Relaxed structures: I4/mmm Ba4As2O(101) on R-3c InF3(0001)

2 cells of Ba4As2O(101) on 4 of InF3(0001), with [010] along [11-20]; the film is strained by −1.0% and −2.1% in the plane and +1.1% along its normal. The learned potential PET-MAD placed the film on the substrate, for up to three pairs of terminations. DFT then relaxed up to 6 Å on each side of the interface, with the rest of the substrate held and the rest of the film rigid, and the same atoms of each slab alone.

The interface (20 As, 40 Ba, 96 F, 32 In and 10 O atoms), relaxed in r2SCAN+rVV10:
198
Lattice="-2.5413 4.4017 0 -15.2481 -8.8035 0 0 0 57.6" pbc="T T F"
F -15.198 -4.46 7.272
F -7.574 -0.059 7.272
F -9.708 -3.313 7.374
F -10.42 -0.824 7.378
F -2.084 1.088 7.374
F -2.796 3.577 7.378
F -14.5 -6.944 7.531
F -12.957 -2.615 7.511
F -6.876 -2.542 7.531
F -5.333 1.786 7.511
F -11.975 -5.168 7.688
F -4.351 -0.766 7.688
In -16.285 -6.056 8.124
In -8.661 -1.655 8.124
In -9.869 -5.178 8.222
In -2.245 -0.776 8.222
In -12.525 -7.075 8.278
In -4.901 -2.673 8.278
F -16.228 -4.487 9.625
F -8.604 -0.086 9.625
F -13.493 -5.939 9.812
F -8.502 -2.934 9.783
F -5.869 -1.537 9.812
F -11.072 -1.382 9.771
F -0.878 1.467 9.783
F -3.448 3.019 9.771
F -10.898 -4.428 9.918
F -13.74 -3.006 9.89
F -3.274 -0.027 9.918
F -6.116 1.396 9.89
In -12.685 -4.416 10.996
In -7.638 -4.381 11.041
In -5.061 -0.015 10.996
In -0.014 0.021 11.041
F -14.38 -7.372 12.244
F -11.901 -5.869 12.244
F -14.38 -4.366 12.244
F -9.297 -4.366 12.244
F -11.839 -2.97 12.244
F -6.756 -2.97 12.244
F -9.36 -1.467 12.244
F -4.277 -1.467 12.244
F -6.756 0.036 12.244
F -1.673 0.036 12.244
F -4.215 1.431 12.244
F -1.736 2.934 12.244
In -12.707 -7.336 13.479
In -10.165 -2.934 13.479
In -5.083 -2.934 13.479
In -2.541 1.467 13.479
F -13.575 -5.905 14.714
F -16.054 -4.402 14.714
F -10.971 -4.402 14.714
F -13.575 -2.898 14.714
F -8.492 -2.899 14.714
F -11.033 -1.503 14.714
F -5.951 -1.503 14.714
F -8.43 0 14.714
F -3.347 0 14.714
F -5.951 1.503 14.714
F -0.868 1.503 14.714
F -3.409 2.898 14.714
In -15.248 -5.869 15.949
In -10.165 -5.869 15.949
In -7.624 -1.467 15.949
In -2.541 -1.467 15.949
F -14.443 -7.336 17.184
F -16.922 -5.833 17.184
F -11.839 -5.833 17.184
F -14.38 -4.438 17.184
F -9.297 -4.438 17.184
F -11.901 -2.934 17.184
F -6.819 -2.934 17.184
F -9.297 -1.431 17.184
F -4.215 -1.431 17.184
F -6.756 -0.036 17.184
F -1.673 -0.036 17.184
F -4.277 1.467 17.184
In -12.707 -4.402 18.419
In -7.624 -4.402 18.419
In -5.083 0 18.419
In 0 0 18.419
F -13.512 -5.869 19.654
F -16.116 -4.366 19.654
F -11.033 -4.366 19.654
F -13.575 -2.97 19.654
F -8.492 -2.97 19.654
F -10.971 -1.467 19.654
F -5.888 -1.467 19.654
F -8.492 0.036 19.654
F -3.409 0.036 19.654
F -5.951 1.431 19.654
F -0.868 1.431 19.654
F -3.347 2.934 19.654
In -15.216 -2.923 20.885
In -10.213 -2.908 20.882
In -2.566 1.448 20.874
In -7.589 1.452 20.886
F -14.467 -4.538 21.96
F -6.824 -3.092 21.962
F -6.792 -0.159 21.968
F -1.774 2.967 22.023
F -14.344 -7.417 22.1
F -11.853 -5.778 22.053
F -9.333 -1.415 22.069
F -1.754 0.007 22.145
F -11.786 -2.549 22.197
F -4.082 -1.688 22.219
F -4.137 1.535 22.252
F -9.441 -4.128 22.381
In -15.332 -5.975 23.178
In -7.635 -1.643 23.165
In -10.333 -5.631 23.494
In -4.943 2.972 23.507
F -13.626 -3.035 24.024
F -5.895 -2.123 24.243
F -1.069 1.576 24.429
F -3.663 -0.104 24.494
F -13.757 -6.16 24.641
F -15.687 -4.493 24.574
F -7.425 -0.093 24.556
F -8.619 -2.444 24.817
F -11.544 -4.585 24.953
F -11.536 -1.047 25.041
F -5.623 1.652 25.043
F -3.59 3.217 25.059
In -5.459 -0.46 25.515
In -13.648 -4.302 25.642
Ba -9.499 0.215 26.004
Ba -14.904 -8.197 26.26
Ba -10.667 -4.208 27.631
Ba -4.677 2.39 27.626
As -14.339 -3.173 27.721
As -5.654 -1.245 27.823
As -1.563 1.358 28.772
As -10.339 -1.005 28.876
Ba -14.029 -5.907 29.707
Ba -7.666 0.549 29.813
O -11.589 -4.668 30.146
O -5.29 2.004 30.194
Ba -12.72 -2.376 30.469
Ba -3.865 -0.112 30.454
Ba -2.771 3.51 31.143
Ba -9.069 -3.193 31.199
As -15.327 -3.825 32.242
As -6.432 -1.624 32.242
Ba -12.139 -4.939 32.892
Ba -5.785 1.664 32.892
As -11.495 -1.652 33.543
As -2.6 0.548 33.543
Ba -15.225 -6.697 34.514
Ba -8.871 -0.095 34.514
O -12.758 -5.301 35.379
Ba -14.031 -3.099 35.379
Ba -5.136 -0.898 35.379
O -6.405 1.302 35.379
Ba -10.294 -3.897 36.244
Ba -3.941 2.706 36.244
As -16.57 -4.542 37.217
As -7.675 -2.341 37.217
Ba -13.381 -5.656 37.867
Ba -7.028 0.947 37.867
As -12.738 -2.37 38.518
As -3.843 -0.169 38.518
Ba -10.114 -0.812 39.489
Ba -1.219 1.389 39.489
O -14.001 -6.019 40.354
Ba -15.274 -3.817 40.354
Ba -6.379 -1.616 40.354
O -7.648 0.584 40.354
Ba -11.537 -4.614 41.219
Ba -5.183 1.988 41.219
As -8.917 -3.059 42.192
As -2.564 3.544 42.192
Ba -14.624 -6.373 42.842
Ba -8.271 0.229 42.842
As -13.981 -3.087 43.493
As -5.086 -0.886 43.493
Ba -11.357 -1.53 44.464
Ba -2.462 0.671 44.464
O -15.244 -6.736 45.329
Ba -16.517 -4.534 45.329
Ba -7.622 -2.333 45.329
O -8.89 -0.133 45.329
Ba -12.752 -5.288 46.131
Ba -6.398 1.315 46.131
As -10.085 -3.75 47.257
As -3.732 2.853 47.257
Ba -15.608 -6.943 47.917
Ba -9.255 -0.34 47.917
As -15.111 -3.723 48.252
As -6.216 -1.522 48.252
Ba -12.365 -2.135 49.112
Ba -3.47 0.066 49.112
O -10.391 -0.986 50.169
O -1.496 1.215 50.169
Ba -17.384 -5.034 50.363
Ba -8.489 -2.833 50.363

The strained slab of I4/mmm Ba4As2O(101) alone (20 As, 40 Ba and 10 O atoms), relaxed in r2SCAN+rVV10:
70
Lattice="-2.5413 4.4017 0 -15.2481 -8.8035 0 0 0 38.4" pbc="T T F"
Ba -16.799 -4.698 7.469
Ba -7.904 -2.496 7.467
Ba -11.258 -4.434 8.258
Ba -4.907 2.168 8.258
As -14.327 -3.269 8.359
As -5.432 -1.068 8.357
As -10.313 -0.955 9.116
As -1.418 1.246 9.119
Ba -13.993 -6.009 10.389
Ba -7.64 0.594 10.389
O -11.509 -4.578 10.826
O -5.161 2.021 10.825
Ba -12.721 -2.344 11.016
Ba -3.827 -0.143 11.015
Ba -9.099 -3.182 11.805
Ba -2.745 3.421 11.807
As -15.305 -3.822 12.856
As -6.411 -1.621 12.856
Ba -12.117 -4.936 13.506
Ba -5.764 1.667 13.506
As -11.474 -1.65 14.157
As -2.579 0.551 14.157
Ba -15.203 -6.695 15.128
Ba -8.85 -0.092 15.128
O -12.737 -5.298 15.993
Ba -14.01 -3.097 15.994
Ba -5.115 -0.896 15.994
O -6.384 1.304 15.993
Ba -10.273 -3.894 16.859
Ba -3.919 2.708 16.859
As -16.548 -4.54 17.831
As -7.653 -2.339 17.831
Ba -13.36 -5.654 18.481
Ba -7.007 0.949 18.481
As -12.717 -2.367 19.132
As -3.822 -0.166 19.132
Ba -10.092 -0.81 20.104
Ba -1.198 1.391 20.104
O -13.98 -6.016 20.969
Ba -15.253 -3.814 20.969
Ba -6.358 -1.613 20.969
O -7.626 0.587 20.969
Ba -11.516 -4.612 21.834
Ba -5.162 1.991 21.834
As -8.896 -3.056 22.806
As -2.543 3.546 22.806
Ba -14.603 -6.371 23.456
Ba -8.249 0.232 23.456
As -13.959 -3.085 24.107
As -5.065 -0.884 24.107
Ba -11.335 -1.527 25.078
Ba -2.441 0.674 25.078
O -15.222 -6.733 25.944
Ba -16.495 -4.532 25.944
Ba -7.601 -2.331 25.944
O -8.869 -0.131 25.944
Ba -12.73 -5.285 26.746
Ba -6.377 1.318 26.746
As -10.064 -3.747 27.871
As -3.71 2.856 27.871
Ba -15.587 -6.941 28.532
Ba -9.234 -0.338 28.532
As -15.09 -3.72 28.867
As -6.195 -1.519 28.867
Ba -12.343 -2.132 29.727
Ba -3.449 0.069 29.727
O -10.369 -0.983 30.783
O -1.475 1.218 30.783
Ba -17.362 -5.032 30.977
Ba -8.467 -2.831 30.977

The interface (20 As, 40 Ba, 96 F, 32 In and 10 O atoms), relaxed in r2SCAN+rVV10:
198
Lattice="-2.5413 4.4017 0 -15.2481 -8.8035 0 0 0 56" pbc="T T F"
F -15.198 -4.46 6.643
F -7.574 -0.059 6.643
F -9.708 -3.313 6.745
F -10.42 -0.824 6.749
F -2.084 1.088 6.745
F -2.796 3.577 6.749
F -14.5 -6.944 6.902
F -12.957 -2.615 6.882
F -6.876 -2.542 6.902
F -5.333 1.786 6.882
F -11.975 -5.168 7.059
F -4.351 -0.766 7.059
In -16.285 -6.056 7.495
In -8.661 -1.655 7.495
In -12.525 -7.075 7.649
In -9.869 -5.178 7.593
In -4.901 -2.673 7.649
In -2.245 -0.776 7.593
F -16.228 -4.487 8.996
F -8.604 -0.086 8.996
F -11.072 -1.382 9.142
F -3.448 3.019 9.142
F -13.493 -5.939 9.183
F -8.502 -2.934 9.155
F -5.869 -1.537 9.183
F -0.878 1.467 9.155
F -10.898 -4.428 9.289
F -13.74 -3.006 9.261
F -3.274 -0.027 9.289
F -6.116 1.396 9.261
In -12.685 -4.416 10.367
In -7.638 -4.381 10.412
In -5.061 -0.015 10.367
In -0.014 0.021 10.412
F -14.38 -7.372 11.615
F -11.901 -5.869 11.615
F -14.38 -4.366 11.615
F -9.297 -4.366 11.615
F -11.839 -2.97 11.615
F -6.756 -2.97 11.615
F -9.36 -1.467 11.615
F -4.277 -1.467 11.615
F -6.756 0.036 11.615
F -1.673 0.036 11.615
F -4.215 1.431 11.615
F -1.736 2.934 11.615
In -12.707 -7.336 12.85
In -10.165 -2.934 12.85
In -5.083 -2.934 12.85
In -2.541 1.467 12.85
F -13.575 -5.905 14.085
F -16.054 -4.402 14.085
F -10.971 -4.402 14.085
F -13.575 -2.898 14.085
F -8.492 -2.899 14.085
F -11.033 -1.503 14.085
F -5.951 -1.503 14.085
F -8.43 0 14.085
F -3.347 0 14.085
F -5.951 1.503 14.085
F -0.868 1.503 14.085
F -3.409 2.898 14.085
In -15.248 -5.869 15.32
In -10.165 -5.869 15.32
In -7.624 -1.467 15.32
In -2.541 -1.467 15.32
F -14.443 -7.336 16.555
F -16.922 -5.833 16.555
F -11.839 -5.833 16.555
F -14.38 -4.438 16.555
F -9.297 -4.438 16.555
F -11.901 -2.934 16.555
F -6.819 -2.934 16.555
F -9.297 -1.431 16.555
F -4.215 -1.431 16.555
F -6.756 -0.036 16.555
F -1.673 -0.036 16.555
F -4.277 1.467 16.555
In -12.707 -4.402 17.79
In -7.624 -4.402 17.79
In -5.083 0 17.79
In 0 0 17.79
F -13.512 -5.869 19.025
F -16.116 -4.366 19.025
F -11.033 -4.366 19.025
F -13.575 -2.97 19.025
F -8.492 -2.97 19.025
F -10.971 -1.467 19.025
F -5.888 -1.467 19.025
F -8.492 0.036 19.025
F -3.409 0.036 19.025
F -5.951 1.431 19.025
F -0.868 1.431 19.025
F -3.347 2.934 19.025
In -7.608 1.438 20.207
In -12.749 -7.323 20.264
In -10.163 -2.904 20.279
In -2.529 1.464 20.273
F -4.381 1.36 21.213
F -11.884 -5.763 21.348
F -16.775 -5.915 21.412
F -6.736 -2.983 21.384
F -14.483 -4.332 21.55
F -9.135 -1.571 21.509
F -1.907 -0.093 21.474
F -9.425 -4.352 21.582
F -11.794 -2.749 21.597
F -4.405 -1.578 21.612
F -6.752 0.108 21.587
F -14.273 -7.141 21.693
In -5.158 2.65 22.603
In -10.371 -5.773 22.721
In -7.36 -1.522 22.691
In -15.31 -5.697 22.87
F -3.283 2.628 23.347
F -14.043 -2.837 23.728
F -7.903 -3.096 23.865
F -3.237 -0.287 23.949
F -11.102 -4.332 24.072
F -8.445 -0.546 24.126
F -15.664 -7.174 24.231
F -5.83 -1.271 24.158
F -13.689 -5.452 24.283
F -5.595 1.447 24.348
F -11.808 -1.88 24.401
F -16.227 -4.648 24.469
In -12.845 -3.71 25.2
Ba -1.034 -0.471 25.428
Ba -9.605 -2.396 25.615
In -4.398 0.243 25.7
Ba -5.974 -3.219 25.892
O -2.81 1.555 26.088
O -7.989 -4.387 26.343
Ba -15.269 -5.912 26.556
As -12.759 -3.973 27.682
As -3.881 -1.452 27.684
Ba -9.254 -4.977 28.205
Ba -2.979 1.729 28.495
As -15.202 -8.292 28.996
As -8.896 -1.809 29.314
Ba -6.327 -0.139 29.902
Ba -12.478 -6.814 29.976
O -10.368 -5.531 30.757
Ba -11.342 -3.162 30.834
O -4.021 1.17 30.786
Ba -2.6 -0.959 30.86
Ba -16.566 -6.122 31.694
Ba -7.671 -3.921 31.694
As -13.909 -4.631 32.666
As -5.014 -2.43 32.666
Ba -10.738 -5.715 33.316
Ba -4.385 0.887 33.316
As -10.112 -2.399 33.967
As -1.217 -0.198 33.967
Ba -13.805 -7.508 34.938
Ba -7.451 -0.905 34.938
O -11.362 -6.07 35.804
Ba -12.633 -3.872 35.804
Ba -3.738 -1.671 35.804
O -5.009 0.532 35.804
Ba -8.914 -4.639 36.669
Ba -2.561 1.964 36.669
As -15.152 -5.349 37.642
As -6.257 -3.148 37.642
Ba -11.981 -6.433 38.291
Ba -5.628 0.17 38.291
As -11.355 -3.117 38.942
As -2.46 -0.916 38.942
Ba -15.047 -8.226 39.914
Ba -8.694 -1.623 39.914
O -12.605 -6.788 40.779
Ba -13.876 -4.589 40.779
Ba -4.981 -2.389 40.779
O -6.252 -0.185 40.779
Ba -10.157 -5.356 41.644
Ba -3.803 1.247 41.644
As -16.395 -6.066 42.617
As -7.5 -3.865 42.617
Ba -13.224 -7.15 43.266
Ba -6.87 -0.547 43.266
As -12.598 -3.834 43.917
As -3.703 -1.633 43.917
Ba -9.888 -2.275 44.988
Ba -0.993 -0.074 44.988
Ba -15.141 -5.315 45.731
Ba -6.246 -3.114 45.731
O -13.922 -7.547 45.935
O -7.568 -0.945 45.935
Ba -11.301 -6.03 46.39
Ba -4.947 0.572 46.39
As -8.669 -4.518 47.675
As -2.316 2.085 47.675
As -13.546 -4.392 48.371
As -4.651 -2.191 48.371
Ba -14.083 -7.643 48.519
Ba -7.729 -1.04 48.519
Ba -11.097 -2.978 49.354
Ba -2.202 -0.777 49.354

The strained slab of I4/mmm Ba4As2O(101) alone (20 As, 40 Ba and 10 O atoms), relaxed in r2SCAN+rVV10:
70
Lattice="-2.5413 4.4017 0 -15.2481 -8.8035 0 0 0 38.4" pbc="T T F"
Ba -10.53 -2.595 7.459
Ba -1.634 -0.396 7.459
O -8.638 -4.439 7.593
O -2.282 2.162 7.593
Ba -15.551 -5.495 8.67
Ba -6.658 -3.293 8.669
As -12.819 -3.917 9.565
As -3.923 -1.717 9.565
Ba -9.759 -5.085 9.88
Ba -3.405 1.516 9.88
As -15.309 -8.291 10.479
As -8.957 -1.687 10.479
Ba -12.68 -6.768 11.626
Ba -6.327 -0.166 11.625
O -9.961 -5.2 12.488
Ba -11.409 -3.102 12.474
Ba -2.514 -0.902 12.474
O -3.607 1.402 12.487
Ba -16.605 -6.088 13.307
Ba -7.71 -3.887 13.307
As -13.948 -4.597 14.28
As -5.054 -2.396 14.28
Ba -10.778 -5.681 14.93
Ba -4.424 0.921 14.93
As -10.151 -2.365 15.581
As -1.257 -0.164 15.581
Ba -13.844 -7.474 16.552
Ba -7.49 -0.871 16.552
O -11.401 -6.037 17.417
Ba -12.672 -3.838 17.417
Ba -3.778 -1.637 17.417
O -5.048 0.566 17.417
Ba -8.953 -4.605 18.283
Ba -2.6 1.998 18.283
As -15.191 -5.315 19.255
As -6.296 -3.114 19.255
Ba -12.02 -6.399 19.905
Ba -5.667 0.204 19.905
As -11.394 -3.083 20.556
As -2.499 -0.882 20.556
Ba -15.086 -8.192 21.527
Ba -8.733 -1.589 21.527
O -12.644 -6.754 22.392
Ba -13.915 -4.556 22.392
Ba -5.02 -2.355 22.392
O -6.291 -0.151 22.392
Ba -10.196 -5.322 23.258
Ba -3.842 1.28 23.258
As -16.434 -6.032 24.23
As -7.539 -3.832 24.23
Ba -13.263 -7.116 24.88
Ba -6.91 -0.514 24.88
As -12.637 -3.8 25.531
As -3.742 -1.599 25.531
Ba -9.927 -2.241 26.601
Ba -1.032 -0.04 26.601
Ba -15.18 -5.281 27.345
Ba -6.286 -3.08 27.345
O -13.961 -7.513 27.549
O -7.608 -0.911 27.549
Ba -11.34 -5.996 28.003
Ba -4.987 0.606 28.003
As -8.709 -4.484 29.288
As -2.355 2.119 29.288
As -13.585 -4.358 29.985
As -4.691 -2.157 29.985
Ba -14.122 -7.609 30.132
Ba -7.769 -1.006 30.132
Ba -11.136 -2.944 30.968
Ba -2.241 -0.743 30.968
